Relaxed point defects in SiTe2 (P21/c)

Each is one defect in a periodic cell, named by the atoms that it adds and removes. Nearby atoms may have rearranged, and its site needn't be the most stable one. Unless it was free, the lattice is the bulk crystal's, which may come from another functional.

One interstitial H atom (HSi32Te64, charge +1), loosely relaxed in r2SCAN+rVV10:
97
Lattice="7.2851 0 12.7221 7.6022 0 -12.7045 0 18.0255 0" pbc="T T T"
Te 8.24 11.868 -11.457
Te 8.883 0.386 -10.275
Si 6.38 18.018 -10.168
Si 6.328 11.71 -9.82
Si 8.792 2.689 -9.23
Si 8.732 9.019 -8.907
Te 6.232 9.415 -8.759
Te 6.465 13.5 -8.068
Te 5.443 17.413 -7.893
Te 9.994 10.911 -7.763
Te 6.867 2.863 -7.608
Te 9.219 6.915 -7.602
Te 5.85 11.144 -5.099
Te 4.387 14.895 -5.122
Te 11.837 14.959 -5.056
Te 8.194 15.251 -5.058
Te 9.565 0.678 -4.85
Te 5.097 7.131 -4.945
Te 8.587 4.611 -4.614
Te 8.829 8.683 -3.882
Te 5.044 3.246 -3.774
Si 6.318 9.045 -3.783
Si 10.038 2.834 -3.597
Te 12.519 3.201 -3.565
Si 2.557 2.776 -3.529
Si 6.219 15.317 -3.48
Si 2.517 14.605 -3.439
Si 9.979 14.674 -3.372
Si 5.036 5.631 -2.937
Si 12.479 5.647 -2.856
Si 8.724 6.394 -2.827
Si 4.956 11.781 -2.824
Si 12.406 11.793 -2.801
Te 2.466 12.216 -2.623
Te 9.918 12.29 -2.563
Si 8.573 17.943 -2.644
Te 6.08 17.622 -2.417
Te 6.348 13.585 -1.686
Te 13.818 13.582 -1.684
Te 5.381 9.656 -1.507
Te 12.829 9.664 -1.483
Te 2.572 16.14 -1.448
Te 9.937 16.234 -1.368
Te 8.859 2.181 -1.316
Te 3.154 5.911 -1.272
Te 1.73 2.108 -1.24
Te 10.575 5.92 -1.211
Te 6.803 6.154 -1.213
H 10.288 1.749 -0.523
Te 13.19 15.914 1.249
Te 8.077 11.859 1.261
Te 4.293 12.127 1.283
Te 11.739 12.135 1.296
Te 5.76 15.906 1.264
Te 4.951 1.891 1.429
Te 12.483 1.948 1.403
Te 2.036 8.387 1.514
Te 9.459 8.393 1.526
Te 1.087 4.455 1.701
Te 8.516 4.451 1.73
Te 8.722 0.4 2.431
Te 4.972 5.818 2.62
Te 12.412 5.832 2.62
Si 6.218 18.017 2.562
Si 2.479 6.257 2.822
Si 9.92 6.268 2.831
Si 6.159 11.691 2.894
Si 2.41 12.43 2.944
Si 9.851 12.418 2.956
Si 4.95 3.423 3.42
Si 12.376 3.441 3.426
Si 8.638 2.69 3.507
Si 4.883 15.257 3.546
Si 12.313 15.267 3.533
Si 8.561 9.009 3.818
Te 2.392 14.825 3.754
Te 9.827 14.814 3.762
Te 6.061 9.399 3.961
Te 6.283 13.462 4.664
Te 5.326 17.396 4.85
Te 9.834 10.901 4.955
Te 6.713 2.85 5.124
Te 3.062 3.12 5.082
Te 10.512 3.116 5.106
Te 9.04 6.893 5.111
Te 5.647 11.121 7.619
Te 8.025 15.192 7.602
Te 4.886 7.101 7.81
Te 9.424 0.649 7.869
Te 8.404 4.563 8.108
Te 8.638 8.637 8.787
Si 6.136 9.026 8.939
Si 6.122 15.347 9.248
Si 8.553 6.352 9.864
Si 8.563 0.004 10.163
Te 6.066 17.629 10.339
Te 6.654 6.209 11.529

One interstitial H atom (HSi32Te64, charge -1), loosely relaxed in r2SCAN+rVV10:
97
Lattice="7.2851 0 12.7221 7.6022 0 -12.7045 0 18.0255 0" pbc="T T T"
Te 8.247 11.94 -11.449
Te 8.266 4.77 -10.995
Te 8.81 0.355 -10.548
Si 6.342 0.05 -10.228
Si 6.325 11.737 -9.829
Si 9.156 2.739 -9.704
Si 8.786 9.048 -8.886
Te 6.274 9.426 -8.805
Te 6.424 13.507 -8.06
Te 5.536 17.466 -7.899
Te 7.041 2.775 -7.805
Te 9.997 10.972 -7.737
Te 9.246 6.939 -7.59
Te 5.835 11.122 -5.096
Te 4.359 14.934 -5.085
Te 11.817 14.933 -5.058
Te 8.162 15.171 -5.108
Te 5.004 7.122 -4.884
Te 9.558 0.632 -4.848
Te 8.533 4.56 -4.663
Te 8.782 8.609 -3.9
Te 12.449 3.225 -3.765
Si 6.286 9.018 -3.773
Te 5.04 3.223 -3.703
Si 2.556 2.786 -3.463
Si 9.96 2.775 -3.548
Si 6.238 15.348 -3.485
Si 2.493 14.637 -3.401
Si 9.93 14.614 -3.404
Si 12.411 5.617 -2.962
Si 4.973 5.606 -2.876
Si 8.67 6.301 -2.862
Si 4.96 11.79 -2.82
Si 12.409 11.786 -2.797
Si 8.652 0.006 -2.566
Te 2.471 12.234 -2.616
Te 9.914 12.216 -2.608
Te 6.153 17.639 -2.428
Te 6.36 13.586 -1.704
Te 13.796 13.59 -1.676
Te 5.381 9.666 -1.493
Te 12.822 9.655 -1.473
Te 2.459 16.108 -1.364
Te 9.897 16.131 -1.407
Te 9.107 2.114 -1.261
Te 10.547 5.872 -1.264
Te 1.693 2.147 -1.17
Te 3.093 5.851 -1.191
Te 6.767 6.179 -1.206
Te 8.078 11.845 1.264
Te 4.289 12.137 1.275
Te 11.718 12.122 1.297
Te 13.089 15.931 1.251
Te 12.333 1.955 1.407
Te 5.969 15.803 1.362
Te 5.094 1.658 1.524
Te 9.435 8.333 1.536
Te 2.139 8.446 1.553
Te 8.441 4.397 1.759
H 2.774 2.855 2.084
Te 8.934 0.352 2.543
Te 4.854 5.607 2.496
Te 12.332 5.828 2.626
Si 6.457 17.905 2.675
Si 2.394 6.232 2.792
Si 9.842 6.199 2.864
Si 6.146 11.647 2.878
Si 9.843 12.417 2.97
Si 2.424 12.47 2.955
Si 4.937 3.26 3.478
Si 12.449 3.428 3.453
Si 8.691 2.663 3.562
Si 4.982 15.207 3.603
Si 12.297 15.314 3.559
Te 2.466 14.873 3.733
Si 8.529 8.972 3.809
Te 9.81 14.806 3.799
Te 6.025 9.336 3.887
Te 6.278 13.34 4.718
Te 9.804 10.866 4.947
Te 5.481 17.302 4.941
Te 3.007 3.065 5.067
Te 10.575 3.148 5.136
Te 8.966 6.879 5.14
Te 6.749 2.806 5.169
Te 5.702 11.115 7.644
Te 8 15.196 7.628
Te 4.84 7.167 7.771
Te 9.429 0.643 7.968
Te 8.435 4.558 8.103
Te 8.639 8.609 8.84
Si 6.139 9.008 8.959
Si 6.082 15.366 9.258
Si 8.54 6.308 9.89
Si 8.514 0.028 10.252
Te 6.002 17.659 10.323
Te 6.559 6.188 11.45

One interstitial H atom (HSi32Te64, atomic moments summing to 0.6 μB), loosely relaxed in r2SCAN+rVV10:
97
Lattice="7.2851 0 12.7221 7.6022 0 -12.7045 0 18.0255 0" pbc="T T T"
Te 8.276 11.911 -11.378
Te 8.236 4.627 -10.819
Si 6.24 0.1 -10.31
Si 6.355 11.77 -9.75
Si 8.786 9.054 -8.851
Te 6.287 9.475 -8.677
Te 7.064 3.134 -7.974
Te 6.484 13.592 -8.028
Te 5.536 17.545 -7.938
Te 10.065 10.933 -7.705
Te 9.238 6.938 -7.548
Te 5.806 11.158 -5.078
Te 4.355 14.91 -5.045
Te 11.82 14.933 -4.975
Te 8.165 15.151 -5.044
Te 4.918 7.146 -4.902
Te 9.51 0.606 -4.849
Te 8.545 4.532 -4.728
Te 8.739 8.604 -3.987
Te 5.012 3.22 -3.768
Te 12.423 3.204 -3.782
Si 6.245 9.023 -3.799
Si 9.935 2.755 -3.569
Si 2.527 2.789 -3.531
Si 6.226 15.334 -3.438
Si 2.496 14.63 -3.349
Si 9.927 14.622 -3.327
Si 4.94 5.597 -2.92
Si 12.393 5.589 -2.943
Si 8.655 6.297 -2.944
Si 4.961 11.79 -2.782
Si 12.396 11.786 -2.713
Si 8.597 0.021 -2.559
Te 2.475 12.233 -2.543
Te 9.909 12.235 -2.491
Te 6.105 17.64 -2.414
Te 6.366 13.574 -1.656
Te 13.83 13.561 -1.602
Te 5.408 9.651 -1.489
Te 12.798 9.64 -1.411
Te 9.854 16.181 -1.363
Te 9.043 2.147 -1.285
Te 10.496 5.875 -1.298
Te 6.761 6.147 -1.278
Te 2.47 16.128 -1.334
Te 1.692 2.176 -1.229
Te 3.074 5.849 -1.211
Te 14.157 6.135 -1.232
Te 12.971 15.956 1.233
Te 12.297 2.043 1.319
Te 4.326 12.129 1.324
Te 5.473 1.735 1.405
Te 8.098 11.885 1.352
Te 11.753 12.157 1.372
Te 6.004 15.789 1.382
Te 9.281 8.373 1.484
H 2.997 2.688 1.571
Te 2.054 8.377 1.565
Te 8.406 4.355 1.747
Te 1.117 0.218 1.942
Si 1.875 2.523 2.544
Te 4.867 5.611 2.478
Te 12.225 5.924 2.517
Te 9.04 0.287 2.709
Si 6.555 17.871 2.686
Si 9.744 6.24 2.777
Si 2.415 6.212 2.861
Si 6.164 11.675 2.962
Si 2.468 12.458 3.004
Si 9.881 12.421 3.05
Si 12.354 3.542 3.35
Si 5.08 3.243 3.4
Si 8.714 2.643 3.586
Si 5.008 15.216 3.629
Si 12.297 15.353 3.588
Si 8.508 8.983 3.817
Te 2.5 14.86 3.789
Te 9.828 14.798 3.931
Te 6.023 9.384 4.016
Te 3.004 2.8 4.767
Te 6.297 13.376 4.794
Te 5.478 17.344 4.92
Te 9.863 10.808 4.976
Te 10.599 3.223 5.128
Te 8.96 6.859 5.095
Te 6.772 2.805 5.198
Te 5.654 11.131 7.711
Te 7.985 15.193 7.702
Te 4.829 7.163 7.809
Te 9.36 0.623 7.953
Te 8.405 4.583 8.075
Te 8.6 8.621 8.863
Si 6.101 9.017 9.008
Si 6.081 15.349 9.348
Si 8.507 6.312 9.886
Si 8.494 0.023 10.265
Te 5.988 17.65 10.403
